Relaxed structures: Pnma InSbS3(001) on I4/mmm Sr3Ti2O7(001)

2 cells of InSbS3(001) on 5 of Sr3Ti2O7(001), with [010] along [010]; the film is strained by +4.6% and +1.8% in the plane and −2.9% along its normal. The learned potential PET-MAD placed the film on the substrate, for up to three pairs of terminations. DFT then relaxed up to 6 Å on each side of the interface, with the rest of the substrate held and the rest of the film rigid, and the same atoms of each slab alone.

The interface (12 In, 70 O, 36 S, 12 Sb, 30 Sr and 20 Ti atoms), relaxed in r2SCAN+rVV10:
180
Lattice="3.896 0 0 0 19.4802 0 0 0 51.84" pbc="T T F"
O 3.892 3.893 6.578
O 3.892 7.789 6.578
O 3.892 11.685 6.578
O 3.892 15.581 6.578
O 3.892 19.477 6.578
Sr 1.956 1.951 6.778
Sr 1.956 5.848 6.778
Sr 1.956 9.744 6.778
Sr 1.956 13.64 6.778
Sr 1.956 17.536 6.778
Ti 0.005 0.002 8.487
O 1.947 -0.002 8.526
O 3.895 1.946 8.526
Ti 0.005 3.898 8.487
O 1.947 3.894 8.526
O 3.895 5.842 8.526
Ti 0.005 7.794 8.487
O 1.947 7.79 8.526
O 3.895 9.738 8.526
Ti 0.005 11.69 8.487
O 1.947 11.686 8.526
O 3.895 13.634 8.526
Ti 0.005 15.586 8.487
O 1.947 15.582 8.526
O 3.895 17.53 8.526
O 3.894 -0.002 10.494
Sr 1.953 1.949 10.509
O 3.894 3.894 10.494
Sr 1.953 5.845 10.509
O 3.894 7.79 10.494
Sr 1.953 9.741 10.509
O 3.894 11.686 10.494
Sr 1.953 13.637 10.509
O 3.894 15.582 10.494
Sr 1.953 17.534 10.509
O 1.948 0 12.434
O 0 1.948 12.434
O 1.948 3.896 12.434
O 0 5.844 12.434
O 1.948 7.792 12.434
O 0 9.74 12.434
O 1.948 11.688 12.434
O 0 13.636 12.434
O 1.948 15.584 12.434
O 0 17.532 12.434
Ti 0 0 12.463
Ti 0 3.896 12.463
Ti 0 7.792 12.463
Ti 0 11.688 12.463
Ti 0 15.584 12.463
Sr 1.948 1.948 14.232
Sr 1.948 5.844 14.232
Sr 1.948 9.74 14.232
Sr 1.948 13.636 14.232
Sr 1.948 17.532 14.232
O 0 0 14.42
O 0 3.896 14.42
O 0 7.792 14.42
O 0 11.688 14.42
O 0 15.584 14.42
O 1.948 1.948 16.707
O 1.948 5.844 16.707
O 1.948 9.74 16.707
O 1.948 13.636 16.707
O 1.948 17.532 16.707
Sr 0 0 16.895
Sr 0 3.896 16.895
Sr 0 7.792 16.895
Sr 0 11.688 16.895
Sr 0 15.584 16.895
O 1.948 0 18.693
O 0 1.948 18.693
Ti 1.948 1.948 18.664
O 1.948 3.896 18.693
O 0 5.844 18.693
Ti 1.948 5.844 18.664
O 1.948 7.792 18.693
O 0 9.74 18.693
Ti 1.948 9.74 18.664
O 1.948 11.688 18.693
O 0 13.636 18.693
Ti 1.948 13.636 18.664
O 1.948 15.584 18.693
O 0 17.532 18.693
Ti 1.948 17.532 18.664
O 1.948 1.958 20.619
Sr 0 3.879 20.629
O 1.948 5.843 20.632
Sr 0 7.739 20.643
O 1.948 9.822 20.623
Sr 0 11.573 20.638
O 1.948 17.477 20.626
Sr 0 0.028 20.654
O 1.948 13.629 20.706
Sr 0 15.74 20.66
O 1.948 7.796 22.544
Ti 1.947 13.666 22.516
O 1.948 19.476 22.544
Ti 1.948 1.933 22.647
O 0 1.953 22.584
O 1.948 3.904 22.615
O 0 5.866 22.607
O 0 9.745 22.55
O 0 17.517 22.6
Ti 1.948 5.825 22.654
Ti 1.948 9.666 22.651
O 1.948 11.758 22.73
O 1.948 15.551 22.68
Ti 1.948 17.604 22.707
O 3.896 13.651 22.826
Sr 0 11.556 24.342
Sr 0 3.88 24.367
Sr 3.895 15.678 24.446
O 1.948 1.885 24.502
O 1.948 5.896 24.548
Sr 0 7.752 24.498
O 1.948 9.678 24.499
Sr 0.001 0.095 24.625
O 1.948 17.596 24.55
O 1.946 13.996 25.184
S 3.892 12.241 27.118
S 3.892 2.833 27.153
Sb 1.945 13.87 27.198
S 1.939 19.175 27.996
Sb 1.942 4.309 28.111
S 1.94 9.401 28.268
In 3.887 1.012 29.068
In 3.89 10.922 29.417
S 3.891 15.933 29.351
S 3.893 6.019 29.478
S 1.944 12.62 29.978
S 1.944 2.854 30.06
In 1.941 17.588 30.155
In 1.939 7.951 30.28
S 3.887 19.058 31.134
S 3.887 9.229 31.347
Sb 3.892 14.603 31.516
Sb 3.892 4.807 31.74
S 1.945 6.356 32.378
S 1.945 16.096 32.378
S 1.919 1.479 33.48
S 1.919 11.219 33.48
Sb 3.868 9.706 34.241
Sb 3.868 19.446 34.241
S 3.877 4.441 34.649
S 3.877 14.181 34.649
In 1.927 3.014 35.621
In 1.927 12.755 35.621
S 1.928 7.815 35.886
S 1.928 17.555 35.886
S 3.873 1.217 36.444
S 3.873 10.957 36.444
In 3.874 6.003 36.7
In 3.874 15.743 36.7
S 1.924 4.583 37.669
S 1.924 14.323 37.669
Sb 1.929 9.065 38.087
Sb 1.929 18.805 38.087
S 3.877 7.548 38.834
S 3.877 17.288 38.834
S 3.889 2.664 39.962
S 3.889 12.404 39.962
Sb 1.942 4.191 40.699
Sb 1.942 13.931 40.699
S 1.939 9.454 41.113
S 1.939 19.194 41.113
In 3.887 1.12 42.093
In 3.887 10.86 42.093
S 3.888 6.152 42.295
S 3.888 15.893 42.295
S 1.94 2.966 42.893
S 1.94 12.706 42.893
In 1.938 8.052 43.281
In 1.938 17.792 43.281
S 3.886 9.446 44.202
S 3.886 19.186 44.202
Sb 3.891 4.876 44.375
Sb 3.891 14.616 44.375
S 1.941 6.341 45.261
S 1.941 16.081 45.261

The strained slab of Pnma InSbS3(001) alone (12 In, 36 S and 12 Sb atoms), relaxed in r2SCAN+rVV10:
60
Lattice="3.896 0 0 0 19.4802 0 0 0 32" pbc="T T F"
S 3.886 3.008 6.863
S 3.886 12.747 6.864
Sb 1.939 4.45 7.777
Sb 1.939 14.189 7.778
S 1.935 9.638 7.946
S 1.935 19.38 7.946
In 3.883 1.299 8.864
In 3.883 11.038 8.864
S 3.886 6.398 9.27
S 3.886 16.139 9.273
S 1.938 3.163 9.839
S 1.938 12.901 9.84
In 1.935 8.234 10.068
In 1.935 17.976 10.068
S 3.882 9.645 11.039
S 3.882 19.387 11.039
Sb 3.886 5.176 11.475
Sb 3.886 14.914 11.476
S 1.939 6.694 12.212
S 1.939 16.434 12.212
S 1.913 1.817 13.314
S 1.913 11.557 13.314
Sb 3.862 0.304 14.075
Sb 3.862 10.044 14.075
S 3.871 4.779 14.483
S 3.871 14.519 14.483
In 1.921 3.353 15.455
In 1.921 13.092 15.455
S 1.922 8.153 15.72
S 1.922 17.893 15.72
S 3.867 1.555 16.279
S 3.867 11.295 16.279
In 3.868 6.341 16.534
In 3.868 16.081 16.534
S 1.918 4.921 17.503
S 1.918 14.661 17.503
Sb 1.923 9.403 17.921
Sb 1.923 19.143 17.921
S 3.871 7.886 18.669
S 3.871 17.626 18.669
S 3.883 3.002 19.796
S 3.883 12.742 19.796
Sb 1.935 4.529 20.533
Sb 1.935 14.27 20.533
S 1.933 0.051 20.947
S 1.933 9.791 20.947
In 3.881 1.458 21.927
In 3.881 11.198 21.927
S 3.882 6.49 22.129
S 3.882 16.23 22.129
S 1.934 3.304 22.727
S 1.934 13.044 22.727
In 1.932 8.39 23.115
In 1.932 18.13 23.115
S 3.88 0.044 24.036
S 3.88 9.784 24.036
Sb 3.885 5.214 24.209
Sb 3.885 14.954 24.209
S 1.935 6.679 25.095
S 1.935 16.419 25.095
